Relaxed surfaces of TiAl7 (Fm-3m)

Miller indices refer to the conventional cell with roughly a = 8.0 Å. A slab's termination, or an adsorbate's site, needn't be the most stable one. Unless it was free, the lattice is the bulk crystal's, which may come from another functional.

A (111) slab (21 Al and 3 Ti atoms), relaxed in r2SCAN with the first 8 atoms held:
24
Lattice="5.6398 0 0 -2.8199 4.8842 0 0 0 26.2121" pbc="T T F"
Al 1.41 0.814 11.955
Al 4.23 0.814 11.955
Ti 0 3.256 11.955
Al 2.82 3.256 11.955
Al 0 0 14.257
Al 2.82 0 14.257
Al -1.41 2.442 14.257
Al 1.41 2.442 14.257
Al -1.399 2.449 7.192
Al 1.399 2.449 7.192
Al 0 4.871 7.192
Ti 0 0 7.571
Al 2.82 1.628 9.519
Al 0 1.658 9.674
Al -1.384 4.055 9.674
Al 1.384 4.055 9.674
Ti 2.82 1.628 16.471
Al 0 1.636 16.609
Al -1.403 4.066 16.609
Al 1.403 4.066 16.609
Al 1.428 0.825 18.898
Al 4.211 0.825 18.898
Al 2.82 3.235 18.898
Al 0 3.256 19.042

A (110) slab (28 Al and 4 Ti atoms), relaxed in r2SCAN:
32
Lattice="5.6398 0 0 0 7.9758 0 0 0 25.9795" pbc="T T F"
Al 1.399 2.094 7.439
Al 4.241 2.094 7.439
Al 2.82 0.007 8.597
Al 0 4.108 8.642
Al 0 0.046 8.704
Ti 2.82 3.917 9.006
Al 1.415 6.041 10.028
Al 4.225 6.041 10.028
Al 1.388 1.912 10.198
Al 4.252 1.912 10.198
Al 0 4.003 11.441
Al 2.82 7.924 11.547
Al 2.82 3.935 11.62
Ti 0 7.909 11.652
Al 1.399 1.946 13.008
Al 4.24 1.946 13.008
Al 1.421 5.934 12.972
Al 4.219 5.934 12.972
Ti 2.82 3.921 14.327
Al 0 3.936 14.433
Al 0 7.923 14.359
Al 2.82 0.015 14.539
Al 1.432 5.9 15.782
Al 4.207 5.9 15.782
Al 1.405 2.053 15.952
Al 4.235 2.053 15.952
Ti 0 7.905 16.973
Al 2.82 0.12 17.338
Al 2.82 4.034 17.275
Al 0 3.995 17.383
Al 1.421 6.082 18.54
Al 4.219 6.082 18.54

A (331) slab (42 Al and 6 Ti atoms), relaxed in r2SCAN with the first 24 atoms held:
48
Lattice="5.6398 0 0 2.8199 12.2916 0 0 0 26.5936" pbc="T T F"
Al 2.82 3.882 11.01
Al 5.64 3.882 11.01
Al 4.23 10.027 11.01
Al 7.05 10.027 11.01
Ti 0 0 11.924
Al 2.82 0 11.924
Al 1.41 6.146 11.924
Al 4.23 6.146 11.924
Al 1.41 2.264 12.839
Al 4.23 2.264 12.839
Al 2.82 8.41 12.839
Al 5.64 8.41 12.839
Ti 2.82 4.528 13.754
Al 5.64 4.528 13.754
Al 4.23 10.674 13.754
Al 7.05 10.674 13.754
Al 2.82 0.647 14.669
Al 5.64 0.647 14.669
Al 4.23 6.793 14.669
Al 7.05 6.793 14.669
Al 1.41 2.911 15.584
Al 4.23 2.911 15.584
Al 2.82 9.057 15.584
Ti 5.64 9.057 15.584
Al 1.396 1.105 7.438
Al 4.243 1.105 7.438
Al 5.64 3.388 8.171
Ti 2.82 3.271 8.492
Al 1.415 5.624 9.065
Al 4.225 5.624 9.065
Al 5.64 11.559 9.069
Al 2.82 11.672 9.14
Al 2.82 7.847 9.972
Al 1.396 1.59 10.115
Al 4.244 1.59 10.115
Ti 5.64 7.729 10.266
Al 2.82 5.202 16.52
Al 4.246 11.269 16.503
Al 7.034 11.269 16.503
Al 5.64 5.146 16.691
Ti 5.64 1.209 17.226
Al 2.82 1.425 17.468
Al 4.243 7.432 17.456
Al 7.037 7.432 17.456
Al 2.82 9.614 18.446
Al 5.64 9.697 18.381
Al 4.226 12.005 19.115
Al 7.053 12.005 19.115

A (211) slab (49 Al and 7 Ti atoms), relaxed in r2SCAN:
56
Lattice="5.6398 0 0 0 13.8146 0 0 0 26.0964" pbc="T T F"
Al 4.262 4.203 7.434
Al 1.437 11.254 7.586
Al 4.278 11.269 7.596
Al 0.075 2.083 8.028
Al 2.859 9.024 8.137
Al 2.825 2.158 8.189
Al 4.272 6.679 8.545
Ti 0.035 9.065 8.511
Al 1.474 6.7 8.69
Al 1.472 13.638 8.859
Al 4.278 13.676 8.855
Al 0.122 4.472 9.629
Ti 2.882 4.55 9.852
Al 0.046 11.528 9.888
Al 4.302 2.228 10.535
Al 1.456 2.232 10.571
Al 1.506 9.272 10.654
Al 4.202 9.314 10.652
Al 0.002 6.958 11.03
Al 2.849 6.906 11.283
Al 2.885 13.737 11.29
Ti 0.065 13.795 11.464
Al 1.452 4.611 12.169
Al 4.328 4.608 12.154
Al 1.457 11.521 12.329
Al 4.298 11.525 12.338
Al 0.062 2.298 13.025
Al 2.872 2.298 13.025
Al 0.047 9.206 13.025
Ti 2.857 9.206 13.025
Al 1.457 6.891 13.721
Al 4.298 6.886 13.711
Al 1.452 13.801 13.88
Al 4.328 13.804 13.896
Ti 0.065 4.616 14.585
Al 2.885 4.675 14.759
Al 2.849 11.506 14.766
Al 0.002 11.454 15.019
Al 1.506 9.139 15.396
Al 4.202 9.098 15.397
Al 1.456 2.365 15.479
Al 4.302 2.369 15.514
Ti 2.882 0.047 16.197
Al 0.046 6.883 16.161
Al 0.122 0.125 16.42
Al 4.278 4.736 17.194
Al 1.472 4.773 17.191
Al 1.474 11.712 17.359
Ti 0.035 9.346 17.539
Al 4.272 11.733 17.504
Al 2.825 2.439 17.861
Al 2.859 9.387 17.912
Al 0.075 2.514 18.021
Al 4.278 7.143 18.453
Al 1.437 7.158 18.463
Al 4.262 0.394 18.616
